Relaxed structures from a DFT study of Ta(CH3C(CH2)(CH3)N)(N(CH3)2)3 adsorbed on Al-terminated Al3Ta(110)

They can include metastable forms and reference structures, such as a clean host or a free molecule. Learned potentials proposed many of the starting structures, and made any amorphous part.

A slab (Al88C10H26N4Ta25), relaxed in rev-vdW-DF2 with the first 64 atoms held:
153
Lattice="13.8361 0 0 -3.2695 13.4442 0 0 0 27.5" pbc="T T F"
Al 2.39 0.84 6
Al 9.308 0.84 6
Al 0.252 2.521 6
Al 7.17 2.521 6
Al 5.032 4.201 6
Al 11.95 4.201 6
Al 2.893 5.882 6
Al 9.811 5.882 6
Al 0.755 7.562 6
Al 7.673 7.562 6
Al -1.383 9.243 6
Al 5.535 9.243 6
Al 3.397 10.923 6
Al 10.315 10.923 6
Al 1.259 12.604 6
Al 8.177 12.604 6
Al 0 0 7.36
Ta 6.918 0 7.36
Al 4.78 1.681 7.36
Ta 11.698 1.681 7.36
Ta 2.642 3.361 7.36
Al 9.56 3.361 7.36
Al 0.503 5.042 7.36
Ta 7.421 5.042 7.36
Ta -1.635 6.722 7.36
Al 5.283 6.722 7.36
Ta 3.145 8.403 7.36
Al 10.063 8.403 7.36
Al 1.007 10.083 7.36
Ta 7.925 10.083 7.36
Ta -1.131 11.764 7.36
Al 5.787 11.764 7.36
Al 2.39 0.84 8.72
Al 9.308 0.84 8.72
Al 0.252 2.521 8.72
Al 7.17 2.521 8.72
Al 5.032 4.201 8.72
Al 11.95 4.201 8.72
Al 2.893 5.882 8.72
Al 9.811 5.882 8.72
Al 0.755 7.562 8.72
Al 7.673 7.562 8.72
Al -1.383 9.243 8.72
Al 5.535 9.243 8.72
Al 3.397 10.923 8.72
Al 10.315 10.923 8.72
Al 1.259 12.604 8.72
Al 8.177 12.604 8.72
Ta 0 0 10.079
Al 6.918 0 10.079
Ta 4.78 1.681 10.079
Al 11.698 1.681 10.079
Al 2.642 3.361 10.079
Ta 9.56 3.361 10.079
Ta 0.503 5.042 10.079
Al 7.421 5.042 10.079
Al -1.635 6.722 10.079
Ta 5.283 6.722 10.079
Al 3.145 8.403 10.079
Ta 10.063 8.403 10.079
Ta 1.007 10.083 10.079
Al 7.925 10.083 10.079
Al -1.131 11.764 10.079
Ta 5.787 11.764 10.079
Al 2.395 0.846 11.433
Al 9.317 0.849 11.413
Al 0.257 2.529 11.437
Al 7.176 2.518 11.405
Al 5.025 4.19 11.392
Al 2.88 5.869 11.448
Al 9.81 5.886 11.394
Al 0.75 7.555 11.376
Al 7.67 7.564 11.415
Al -1.386 9.245 11.409
Al 5.531 9.237 11.416
Al 3.395 10.919 11.413
Al 10.315 10.931 11.414
Al 1.259 12.602 11.377
Al 8.186 12.61 11.414
Al 11.951 4.203 11.467
Ta 11.724 1.696 12.773
Ta 7.415 5.041 12.782
Ta 12.172 6.743 12.756
Ta 3.119 8.377 12.79
Ta 7.922 10.089 12.788
Ta -1.113 11.77 12.772
Ta 3.666 13.433 12.779
Ta 2.654 3.333 12.892
Al 0.042 0.045 13.029
Al 4.797 1.633 12.974
Al 9.601 3.392 13.026
Al 0.454 5.03 12.957
Al 5.248 6.696 13.032
Al 10.055 8.427 12.993
Al 1 10.07 12.977
Al 5.794 11.761 13.014
Al 9.345 0.846 14.043
Al 7.209 2.499 14.024
Al 5.072 4.168 13.991
Al 9.794 5.928 14.012
Al 0.697 7.594 13.97
Al 7.656 7.571 14.047
Al -1.403 9.258 14.039
Al 3.411 10.886 14.046
Al 10.321 10.943 14.046
Al 1.305 12.539 13.973
Al 8.187 12.622 14.037
Al 5.522 9.227 14.053
Al 2.442 0.781 14.154
Al 0.194 2.577 14.184
Al 2.829 5.863 14.189
Al 11.899 4.254 14.29
Ta 2.404 3.273 15.873
H 12.141 1.506 16.023
N 2.549 0.988 16.096
N 0.525 3.13 16.115
N 2.579 5.592 16.131
H 4.68 0.929 16.199
H 0.496 0.46 16.251
C 12.173 4.304 16.296
H 0.491 5.94 16.265
H 5.695 2.913 16.418
H 4.703 5.692 16.385
H 12.526 5.326 16.517
H 1.509 7.395 16.548
H 3.842 7.234 16.622
H 0.591 12.831 16.59
C 3.799 0.491 16.688
C 1.427 6.298 16.708
H -1.637 12.626 16.741
C 1.445 0.272 16.764
H 11.18 4.226 16.778
C 3.785 6.142 16.791
C -0.725 3.256 16.934
C 12.35 1.919 17.021
N 3.825 3.291 17.329
C 5.263 3.144 17.404
H 11.38 2.098 17.51
H 12.895 1.175 17.615
H 1.348 0.588 17.819
H 3.843 0.727 17.765
H 5.745 4.076 17.765
H 1.381 6.144 17.802
H 3.759 5.965 17.878
H 5.56 2.334 18.101
C -0.374 3.654 18.377
H 0.15 4.617 18.418
H 2.195 3.734 18.608
C 3.264 3.479 18.658
H 0.243 2.882 18.864
H 12.533 3.757 18.958
H 3.777 4.291 19.21
H 3.356 2.559 19.273

A slab (Al88C10H26N4Ta25), relaxed in rev-vdW-DF2 with the first 64 atoms held:
153
Lattice="13.8361 0 0 -3.2695 13.4442 0 0 0 27.5" pbc="T T F"
Al 2.39 0.84 6
Al 9.308 0.84 6
Al 0.252 2.521 6
Al 7.17 2.521 6
Al 5.032 4.201 6
Al 11.95 4.201 6
Al 2.893 5.882 6
Al 9.811 5.882 6
Al 0.755 7.562 6
Al 7.673 7.562 6
Al -1.383 9.243 6
Al 5.535 9.243 6
Al 3.397 10.923 6
Al 10.315 10.923 6
Al 1.259 12.604 6
Al 8.177 12.604 6
Al 0 0 7.36
Ta 6.918 0 7.36
Al 4.78 1.681 7.36
Ta 11.698 1.681 7.36
Ta 2.642 3.361 7.36
Al 9.56 3.361 7.36
Al 0.503 5.042 7.36
Ta 7.421 5.042 7.36
Ta -1.635 6.722 7.36
Al 5.283 6.722 7.36
Ta 3.145 8.403 7.36
Al 10.063 8.403 7.36
Al 1.007 10.083 7.36
Ta 7.925 10.083 7.36
Ta -1.131 11.764 7.36
Al 5.787 11.764 7.36
Al 2.39 0.84 8.72
Al 9.308 0.84 8.72
Al 0.252 2.521 8.72
Al 7.17 2.521 8.72
Al 5.032 4.201 8.72
Al 11.95 4.201 8.72
Al 2.893 5.882 8.72
Al 9.811 5.882 8.72
Al 0.755 7.562 8.72
Al 7.673 7.562 8.72
Al -1.383 9.243 8.72
Al 5.535 9.243 8.72
Al 3.397 10.923 8.72
Al 10.315 10.923 8.72
Al 1.259 12.604 8.72
Al 8.177 12.604 8.72
Ta 0 0 10.079
Al 6.918 0 10.079
Ta 4.78 1.681 10.079
Al 11.698 1.681 10.079
Al 2.642 3.361 10.079
Ta 9.56 3.361 10.079
Ta 0.503 5.042 10.079
Al 7.421 5.042 10.079
Al -1.635 6.722 10.079
Ta 5.283 6.722 10.079
Al 3.145 8.403 10.079
Ta 10.063 8.403 10.079
Ta 1.007 10.083 10.079
Al 7.925 10.083 10.079
Al -1.131 11.764 10.079
Ta 5.787 11.764 10.079
Al 2.391 0.842 11.396
Al 9.308 0.848 11.408
Al 7.173 2.525 11.417
Al 5.034 4.199 11.413
Al 11.959 4.205 11.42
Al 2.886 5.872 11.401
Al 9.819 5.89 11.443
Al 0.744 7.547 11.395
Al 7.675 7.561 11.388
Al 5.532 9.242 11.409
Al 3.392 10.924 11.414
Al 10.315 10.929 11.383
Al 1.256 12.601 11.411
Al 8.183 12.611 11.405
Al 0.255 2.517 11.463
Al -1.389 9.24 11.467
Ta 11.695 1.698 12.747
Ta 6.915 -0.001 12.79
Ta 2.663 3.339 12.765
Ta 7.426 5.062 12.796
Ta 3.129 8.393 12.793
Ta 7.913 10.095 12.774
Ta -1.15 11.766 12.764
Ta -1.616 6.701 12.895
Al 0.012 0.057 13.013
Al 4.795 1.678 13
Al 9.574 3.405 13.031
Al 0.5 4.946 12.96
Al 5.269 6.717 12.992
Al 10.072 8.428 12.997
Al 0.961 10.059 13.004
Al 5.778 11.768 13.004
Al 2.426 0.823 14.012
Al 9.312 0.848 14.026
Al 5.04 4.197 14.047
Al 2.912 5.84 14.021
Al 0.781 7.522 13.997
Al 7.624 7.596 13.985
Al 5.513 9.255 14.046
Al 3.381 10.918 14.047
Al 10.285 10.983 13.976
Al 1.247 12.587 14.041
Al 8.162 12.638 14.027
Al 7.178 2.527 14.053
Al 11.947 4.118 14.125
Al 9.761 5.958 14.187
Al 0.301 2.47 14.295
Al -1.424 9.289 14.26
Ta 12.257 6.336 15.846
H 11.438 1.864 15.871
N 12.291 4.444 16.004
H 9.835 8.416 15.973
N 10.142 6.331 16.22
H 0.773 8.939 16.249
N -1.335 9.288 16.182
H 0.309 10.661 16.244
C 0.217 2.758 16.299
H 1.04 3.463 16.516
H 1.64 5.773 16.484
H 10.555 10.108 16.544
C 0.02 9.653 16.617
H 9.856 4.273 16.653
H 8.447 7.539 16.668
C 9.551 7.609 16.658
H 0.47 1.813 16.817
H -1.945 11.251 16.781
C 11.671 2.207 16.887
C 12.736 3.314 16.872
C -2.243 10.188 16.9
C 9.544 5.249 17.037
H 8.443 5.319 16.988
N -0.129 6.657 17.189
C 1.279 6.361 17.341
H 10.739 2.543 17.369
H 1.89 7.284 17.405
H 12.051 1.343 17.454
H 9.876 7.868 17.682
H 0.095 9.695 17.718
H -2.245 9.965 17.986
H 9.852 5.332 18.095
C -0.912 3.779 18.325
H 1.472 5.775 18.261
H 12.022 7.356 18.276
H -0.07 4.468 18.42
C -0.734 7.151 18.419
H 12.012 4.264 18.711
H -0.277 8.094 18.762
H -0.701 2.902 18.955
H -0.645 6.407 19.233
